Relaxed point defects in Ba2Y2O5 (C2/m)

Each is one defect in a periodic cell, named by the atoms that it adds and removes. Nearby atoms may have rearranged, and its site needn't be the most stable one. Unless it was free, the lattice is the bulk crystal's, which may come from another functional.

N in place of one O atom (Ba32NO79Y32, charge -1), relaxed in r2SCAN:
144
Lattice="-7.8594 0 11.7846 -12.3456 8.5982 0.0025 -12.3456 -8.5982 0.0025" pbc="T T T"
O -12.346 -4.281 0.003
O -18.513 -2.152 0.003
O -6.178 -2.152 0.003
O -12.346 0 0.003
N 0 0 0
O -18.513 2.152 0.003
O -6.178 2.152 0.003
O -12.345 4.281 0.003
Ba -14.027 -6.474 0.121
Ba -7.875 -4.31 0.13
Ba -14.037 -2.153 0.132
Ba -20.217 0 0.137
Ba -7.862 0 0.135
Ba -14.037 2.153 0.132
Ba -7.875 4.311 0.13
Ba -14.027 6.474 0.121
O -14.818 -4.267 1.64
O -20.973 -2.152 1.638
O -8.645 -2.15 1.625
O -14.818 0 1.622
O -2.531 0 1.631
O -8.645 2.15 1.625
O -20.973 2.151 1.638
O -14.819 4.267 1.64
O -11.92 -6.423 2.308
O -18.101 -4.297 2.26
O -11.922 -2.144 2.264
O -18.094 0 2.262
O -5.775 0 2.259
O -11.922 2.144 2.264
O -18.101 4.298 2.26
O -11.92 6.423 2.308
Y -12.583 -4.296 2.439
Y -6.411 -2.151 2.442
Y -18.753 -2.149 2.441
Y -24.91 0 2.385
Y -12.58 0 2.44
Y -18.753 2.15 2.441
Y -6.411 2.151 2.442
Y -12.583 4.296 2.439
Y -16.046 -4.296 3.464
Y -22.22 -2.154 3.459
Y -9.868 -2.144 3.467
Y -16.042 0 3.458
Y -3.706 0 3.461
Y -9.868 2.144 3.467
Y -22.22 2.153 3.459
Y -16.046 4.296 3.464
O -16.709 -6.443 3.646
O -10.511 -4.285 3.648
O -16.699 -2.147 3.644
O -22.835 0 3.637
O -10.528 0 3.645
O -16.699 2.146 3.644
O -10.511 4.285 3.648
O -16.709 6.443 3.646
O -13.805 -4.29 4.283
O -19.967 -2.155 4.286
O -7.632 -2.144 4.281
O -26.168 0 4.278
O -13.806 0 4.276
O -7.632 2.144 4.281
O -19.967 2.156 4.286
O -13.805 4.29 4.282
Ba -14.581 -6.454 5.75
Ba -14.581 6.454 5.75
Ba -20.759 -4.302 5.767
Ba -14.585 -2.149 5.76
Ba -20.759 0 5.757
Ba -8.41 0 5.8
Ba -14.584 2.149 5.76
Ba -20.759 4.302 5.767
O -16.275 -4.294 5.895
O -22.447 -2.147 5.892
O -10.104 -2.148 5.898
O -16.275 0 5.895
O -3.93 0 5.893
O -22.447 2.147 5.892
O -10.104 2.147 5.898
O -16.275 4.294 5.895
Ba -17.97 -6.454 6.041
Ba -11.792 -4.302 6.023
Ba -17.966 -2.149 6.031
Ba -24.141 0 5.991
Ba -11.792 0 6.034
Ba -17.966 2.149 6.03
Ba -11.792 4.302 6.023
Ba -17.97 6.454 6.041
O -18.746 -4.29 7.508
O -12.584 -2.156 7.504
O -24.919 -2.144 7.509
O -18.745 0 7.515
O -6.382 0 7.513
O -24.919 2.144 7.509
O -12.584 2.156 7.504
O -18.746 4.289 7.507
O -15.841 -6.443 8.144
O -22.039 -4.285 8.142
O -15.852 -2.146 8.147
O -22.023 0 8.145
O -15.852 2.147 8.146
O -22.039 4.285 8.142
O -15.841 6.443 8.144
O -9.717 0 8.153
Y -16.504 -4.296 8.327
Y -10.33 -2.153 8.332
Y -22.683 -2.144 8.324
Y -28.845 0 8.329
Y -16.509 0 8.332
Y -22.683 2.144 8.324
Y -10.331 2.154 8.332
Y -16.504 4.296 8.326
Y -26.14 -2.151 9.349
Y -13.798 -2.15 9.349
Y -13.798 2.15 9.349
Y -26.14 2.151 9.349
Y -19.968 -4.296 9.351
Y -19.971 0 9.351
Y -7.641 0 9.406
Y -19.968 4.296 9.351
O -20.631 -6.423 9.482
O -14.45 -4.298 9.53
O -20.628 -2.144 9.527
O -26.776 0 9.532
O -14.457 0 9.528
O -20.629 2.144 9.527
O -14.45 4.297 9.53
O -20.631 6.423 9.482
O -17.732 -4.267 10.151
O -11.578 -2.152 10.153
O -23.906 -2.15 10.165
O -30.02 0 10.159
O -17.733 0 10.168
O -23.906 2.15 10.165
O -11.578 2.152 10.153
O -17.732 4.268 10.15
Ba -18.524 -6.473 11.67
Ba -24.676 -4.311 11.661
Ba -18.514 -2.153 11.659
Ba -24.689 0 11.656
Ba -12.334 0 11.653
Ba -18.514 2.153 11.659
Ba -24.676 4.31 11.661
Ba -18.524 6.473 11.67
